Relaxed surfaces of Ba2Y2O5 (C2/m)

Miller indices refer to the conventional cell with roughly a = 12.5 Å, b = 4.3 Å, c = 7.2 Å, beta = 123.8°. A slab's termination, or an adsorbate's site, needn't be the most stable one. Unless it was free, the lattice is the bulk crystal's, which may come from another functional.

A (110) slab (6 Ba, 15 O and 6 Y atoms), relaxed in r2SCAN:
27
Lattice="6.5364 0 0 -2.8241 6.0316 0 0 0 26.6676" pbc="T T F"
Ba 0.805 0.553 7.883
O 3.632 4.317 8.128
Y -1.233 3.315 9.129
O -0.151 5.225 9.066
O 5.221 0.933 9.334
O 0.995 2.636 9.615
Y 2.028 4.628 9.649
Ba 2.787 1.142 10.816
O 4.091 3.448 10.845
Ba -0.545 1.504 11.885
O 1.999 5.166 11.909
O 1.366 0.008 12.906
Y 3.936 4.14 12.942
O 3.709 1.74 13.334
Y 0.657 5.372 13.725
O -0.485 3.473 13.761
Ba 1.426 1.976 14.782
O 2.594 4.346 14.759
O 3.327 0.033 15.823
Ba 4.63 2.338 15.852
Y 2.566 4.884 17.018
O -0.114 0.845 17.052
O 2.197 2.547 17.334
Y 2.114 0.165 17.538
O -1.792 4.287 17.601
O 0.961 5.195 18.54
Ba 0.076 2.927 18.785

A (31-1) slab (8 Ba, 20 O and 8 Y atoms), relaxed in r2SCAN:
36
Lattice="6.6601 0 0 -2.5009 7.8987 0 0 0 27.1761" pbc="T T F"
O -0.167 4.841 8.161
O 2.135 0.541 8.395
Ba 1.689 3.206 8.542
O 2.815 5.617 9.063
Y 0.633 6.681 9.07
Ba 6.533 0.134 9.272
Y 4.891 4.352 9.494
O -0.569 2.627 10.182
O -1.084 6.114 10.499
O 3.343 3.256 10.873
O 1.351 7.631 10.989
Y 4.597 1.656 11.847
Ba 3.02 5.886 11.859
O 0.002 0.442 12.068
Ba 1.165 2.852 12.265
Y -0.43 7.089 12.419
O 0.795 5.432 13.24
O 2.831 1.058 13.375
O 5.223 2.599 13.801
O -1.902 6.124 13.936
Y -0.677 4.467 14.757
Ba 0.23 0.805 14.912
O 1.393 3.215 15.108
Y 3.457 2.001 15.329
Ba 2.534 5.669 15.317
O 4.202 3.924 16.187
O 4.711 0.401 16.303
O -0.023 5.442 16.677
O 1.964 1.03 16.995
Y 0.662 7.203 17.682
Ba 1.521 3.523 17.904
Y 4.921 4.875 18.106
O 2.739 5.939 18.113
Ba 6.365 0.451 18.634
O -0.74 3.116 18.781
O -0.939 6.715 19.015

A (31-3) slab (10 Ba, 25 O and 10 Y atoms), relaxed in r2SCAN:
45
Lattice="8.9268 0 0 3.1081 8.4652 0 0 0 24.8049" pbc="T T F"
O 7.762 3.311 8.018
O 4.346 4.285 7.992
Ba 11.26 6.489 8.037
Ba 6.253 6.164 8.111
Y 9.022 1.533 8.29
O 8.791 6.475 8.413
O 4.562 8.2 8.543
Y 5.754 2.736 8.629
O 7.206 0.597 8.708
O 4.522 1.313 9.929
O 1.036 2.222 10.026
Y 8.997 7.923 10.09
Ba 8.525 4.551 10.17
Ba 3.167 3.904 10.405
O 5.928 4.022 10.382
Y 2.504 0.413 10.516
O 10.736 6.142 10.553
O 6.955 7.018 10.672
O 6.794 0.016 12.061
O 4.533 7.71 12.084
Ba 5.434 2.271 12.329
Y 6.008 5.748 12.273
O 2.718 2.061 12.402
Ba 8.929 1.851 12.476
Y 2.537 6.839 12.532
O 7.569 4.107 12.744
O 4.011 4.877 12.721
O 10.516 5.57 14.133
Y 2.932 3.71 14.289
O 6.736 6.446 14.252
O 8.435 0.101 14.423
Ba 2.27 0.219 14.4
Ba 8.947 8.036 14.635
Y 8.474 4.665 14.714
O 4.4 1.901 14.779
O 9.841 2.809 14.876
O 7.157 3.526 16.097
Y 8.609 1.386 16.176
O 3.982 4.388 16.262
O 8.681 6.113 16.391
Y 5.341 2.59 16.515
Ba 11.218 6.424 16.694
O 6.601 0.811 16.787
Ba 6.211 6.098 16.767
O 4.198 8.303 16.813

A (20-3) slab (10 Ba, 25 O and 10 Y atoms), relaxed in r2SCAN:
45
Lattice="4.2991 0 0 -2.1495 15.7323 0 0 0 26.5436" pbc="T T F"
Ba 0 3.856 7.888
O 2.15 5.316 8.462
O 0 14.411 8.464
O 0 1.58 8.783
O 0 9.911 8.776
Y 2.15 15.083 8.841
Ba 0 7.264 9.049
Y 0 12.199 8.999
O 2.15 12.647 9.288
Ba 2.15 9.959 10.294
O 0 4.393 10.402
Y 2.15 4.955 10.79
O 2.15 7.373 10.772
Y 0 2.081 10.925
O 2.15 15.455 10.951
O 0 11.601 11.18
O 2.15 2.646 11.352
Ba 2.15 12.994 11.936
Ba 0 15.633 12.587
O 2.15 5.491 12.946
Y 2.15 7.806 13.069
O 2.15 10.254 13.052
O 0 1.439 13.272
O 0 8.355 13.492
Y 0 10.804 13.474
O 0 13.118 13.598
Ba 2.15 2.977 13.957
Ba 0 5.616 14.608
O 2.15 0.231 15.192
O 2.15 7.009 15.363
Y 0 0.796 15.619
O 0 3.154 15.593
O 0 11.236 15.772
Y 0 13.655 15.754
O 2.15 14.216 16.142
Ba 0 8.651 16.249
O 0 5.962 17.256
Y 2.15 6.41 17.545
Ba 2.15 11.346 17.495
Y 0 3.527 17.703
O 0 1.298 17.76
O 2.15 8.698 17.768
O 2.15 4.198 18.08
O 0 13.294 18.082
Ba 2.15 14.753 18.656

A (021) slab (24 Ba, 60 O and 24 Y atoms), relaxed in r2SCAN:
108
Lattice="11.8918 0 0 2.8051 13.0214 0 0 0 28.0026" pbc="T T F"
Ba 9.369 8.92 7.907
Ba 8.092 2.299 7.996
O 3.1 12.446 8.317
O 10.529 6.502 8.529
O 9.047 0.097 8.731
O 6.115 1.045 8.755
O 7.531 7.577 8.821
Y 11.804 4.622 8.94
Y 13.373 11.154 8.88
O 11.247 10.271 9.001
Ba 5.315 12.635 9.064
O 1.126 2.851 9.206
Y 8.537 5.714 9.321
O 2.415 9.139 9.275
Y 9.951 12.222 9.347
O 9.976 3.721 9.372
O 7.177 3.886 9.833
O 8.471 10.419 9.846
Ba 11.143 1.21 9.948
Ba 3.428 6.456 9.878
Ba 12.144 8.047 10.128
Y 5.626 2.218 10.618
O 12.906 5.414 10.563
Y 6.978 8.769 10.638
O 5.509 10.519 10.589
O 4.187 4.014 10.661
O 13.951 11.475 10.931
O 3.686 1.225 11.107
Y 2.27 2.994 11.079
Y 3.526 9.681 11.144
O 8.43 6.356 11.289
O 5.085 7.744 11.261
O 9.657 12.909 11.327
Ba 8.996 3.609 11.944
Ba 6.045 5.35 11.987
O 2.243 7.74 11.97
Ba 7.248 11.928 11.997
O 0.794 1.266 12.091
Ba 10.25 10.253 12.06
O 11.214 7.842 12.6
O 9.787 1.252 12.667
O 6.691 2.491 12.662
O 8.038 8.98 12.673
Y 12.722 5.965 12.789
Y 14.012 12.459 12.916
O 1.899 3.941 13.117
Y 7.826 0.445 13.241
Y 9.297 6.926 13.229
O 3.302 10.39 13.28
O 10.765 5.121 13.438
O 12.061 11.62 13.591
Ba 2.6 1.052 13.946
Ba 4.059 7.599 13.882
O 7.875 5.151 14.005
O 9.153 11.626 13.998
Ba 11.623 2.704 14.056
Ba 12.969 9.179 14.12
O 4.968 5.157 14.412
O 6.263 11.657 14.565
O 1.835 6.387 14.722
Y 6.397 3.311 14.762
Y 7.731 9.851 14.774
O 3.237 12.836 14.886
Y 3.016 4.318 15.087
Y 4.306 10.813 15.213
O 7.532 1.265 15.341
O 4.436 2.504 15.336
O 8.99 7.797 15.33
O 5.814 8.935 15.403
O 1.537 2.49 15.912
Ba 6.778 6.525 15.942
Ba 9.78 4.85 16.006
O 2.893 9.037 16.032
Ba 10.983 11.427 16.016
Ba 5.227 0.147 16.059
O 7.371 3.868 16.676
O 11.943 9.034 16.742
O 8.599 10.422 16.714
Y 11.953 0.762 16.923
O 10.537 2.531 16.896
Y 1.61 7.097 16.859
O 3.077 5.303 17.072
O 12.841 12.763 17.342
Y 8.597 1.538 17.385
O 11.519 6.258 17.413
Y 10.05 8.008 17.364
O 4.122 11.363 17.439
Ba 4.884 8.73 17.875
Ba 3.08 2.546 18.054
Ba 13.601 10.321 18.125
O 8.557 6.358 18.156
O 9.851 12.891 18.169
O 4.247 0.035 18.63
Y 7.077 4.555 18.656
O 2.722 7.639 18.728
Y 8.491 11.064 18.682
O 1.206 0.905 18.797
Ba 11.714 4.142 18.939
O 5.781 6.506 19.001
Y 3.655 5.624 19.123
Y 5.224 12.155 19.063
O 8.108 2.711 19.247
O 9.497 9.2 19.182
O 5.176 3.659 19.272
O 6.499 10.276 19.473
O 2.036 4.331 19.685
Ba 6.131 1.457 20.007
Ba 7.659 7.857 20.096

A (20-1) slab (6 Ba, 15 O and 6 Y atoms), relaxed in r2SCAN:
27
Lattice="4.2991 0 0 2.1495 6.3036 0 0 0 33.1089" pbc="T T F"
O 4.299 5.427 8.184
Ba 2.15 4.174 8.724
Y 2.15 0.176 10.016
O 4.299 0.348 10.494
O 4.299 4.476 10.903
O 2.15 2.258 11.103
Y 4.299 2.265 11.853
Ba 2.15 4.83 12.445
O 4.299 0.94 13.646
O 4.299 3.769 13.699
Ba 4.299 6.119 14.928
Y 4.299 2.475 15.477
O 2.15 2.527 16.157
O 4.299 0.283 16.554
O 4.299 4.342 16.951
Y 2.15 4.394 17.632
Ba 2.15 0.749 18.181
O 2.15 3.1 19.41
O 2.15 5.929 19.463
Ba 4.299 2.039 20.664
Y 2.15 4.604 21.256
O 4.299 4.611 22.006
O 2.15 2.393 22.206
O 4.299 0.217 22.615
Y 2.15 0.389 23.093
Ba 4.299 2.695 24.385
O 2.15 1.441 24.924
